Relaxed crystal structures

Cu2MnBr4 (I-42m), relaxed in r2SCAN+U+rVV10:
{"group": "I-42m", "cell": {"a": 5.633, "c": 11.141}, "sites": [["Cu", "4d", 0, 0.5, 0.25], ["Mn", "2a", 0, 0, 0], ["Br", "8i", 0.2352, 0.2352, 0.3757]]}

CuMnBr4 (I-4), relaxed in r2SCAN+U+rVV10:
{"group": "I-4", "cell": {"a": 6.548, "c": 8.087}, "sites": [["Mn", "2a", 0, 0, 0], ["Cu", "2c", 0, 0.5, 0.25], ["Br", "8g", 0.2331, 0.2544, 0.1407]]}

CuMnBr4 (P2/m), relaxed in r2SCAN+U+rVV10:
{"group": "P2/m", "cell": {"a": 6.158, "b": 3.672, "c": 6.762, "beta": 94.83}, "sites": [["Cu", "1a", 0, 0, 0], ["Mn", "1h", 0.5, 0.5, 0.5], ["Br", "2m", 0.2697, 0, 0.6533], ["Br", "2n", 0.2261, 0.5, 0.1462]]}

Cu2MnBr6 (C2/m), relaxed in r2SCAN+U+rVV10:
{"group": "C2/m", "cell": {"a": 6.905, "b": 10.636, "c": 5.958, "beta": 94.98}, "sites": [["Mn", "2a", 0, 0, 0], ["Cu", "4h", 0, 0.3282, 0.5], ["Br", "4i", 0.6417, 0, 0.7428], ["Br", "8j", 0.1552, 0.1707, 0.7479]]}

CuMnBr4 (P2/c), relaxed in r2SCAN+U+rVV10:
{"group": "P2/c", "cell": {"a": 5.98, "b": 7.197, "c": 6.843, "beta": 95.6}, "sites": [["Mn", "2f", 0.5, 0.6505, 0.25], ["Cu", "2e", 0, 0.1266, 0.25], ["Br", "4g", 0.2405, 0.1115, 0.9124], ["Br", "4g", 0.2506, 0.3786, 0.4053]]}

CuMnBr4 (I-4), relaxed in HSE06:
{"group": "I-4", "cell": {"a": 6.983, "c": 8.421}, "sites": [["Mn", "2a", 0, 0, 0], ["Cu", "2c", 0, 0.5, 0.25], ["Br", "8g", 0.195, 0.239, 0.1565]]}

MnBr2 (P-31m), relaxed in r2SCAN+U+rVV10:
{"group": "P-31m", "cell": {"a": 6.652, "c": 6.064}, "sites": [["Mn", "1a", 0, 0, 0], ["Mn", "2d", "1/3", "2/3", 0.5], ["Br", "6k", 0.3377, 0, 0.2484]]}

CuMnBr4 (P-1), relaxed in r2SCAN+U+rVV10:
{"group": "P-1", "cell": {"a": 6.654, "b": 6.389, "c": 12.003, "alpha": 89.66, "beta": 93.52, "gamma": 119.82}, "sites": [["Mn", "1a", 0, 0, 0], ["Cu", "1b", 0, 0, 0.5], ["Cu", "2i", 0.351, 0.675, 0.2496], ["Mn", "2i", 0.6857, 0.3637, 0.2559], ["Br", "2i", 0.3566, 0.3706, 0.3673], ["Br", "2i", 0.6683, 1.0027, 0.3756], ["Br", "2i", 1.0185, 0.7017, 0.3853], ["Br", "2i", 0.3508, 0.992, 0.1297], ["Br", "2i", 0.0161, 0.3584, 0.1334], ["Br", "2i", 0.679, 0.6782, 0.1174]]}

CuMnBr4 (P2/c), relaxed in r2SCAN+U+rVV10:
{"group": "P2/c", "cell": {"a": 6.464, "b": 7.662, "c": 6.477, "beta": 107.18}, "sites": [["Mn", "2f", 0.5, 0.3765, 0.25], ["Cu", "2e", 0, 0.1261, 0.25], ["Br", "4g", 0.2313, 0.1233, 0.027], ["Br", "4g", 0.2593, 0.3723, 0.5008]]}
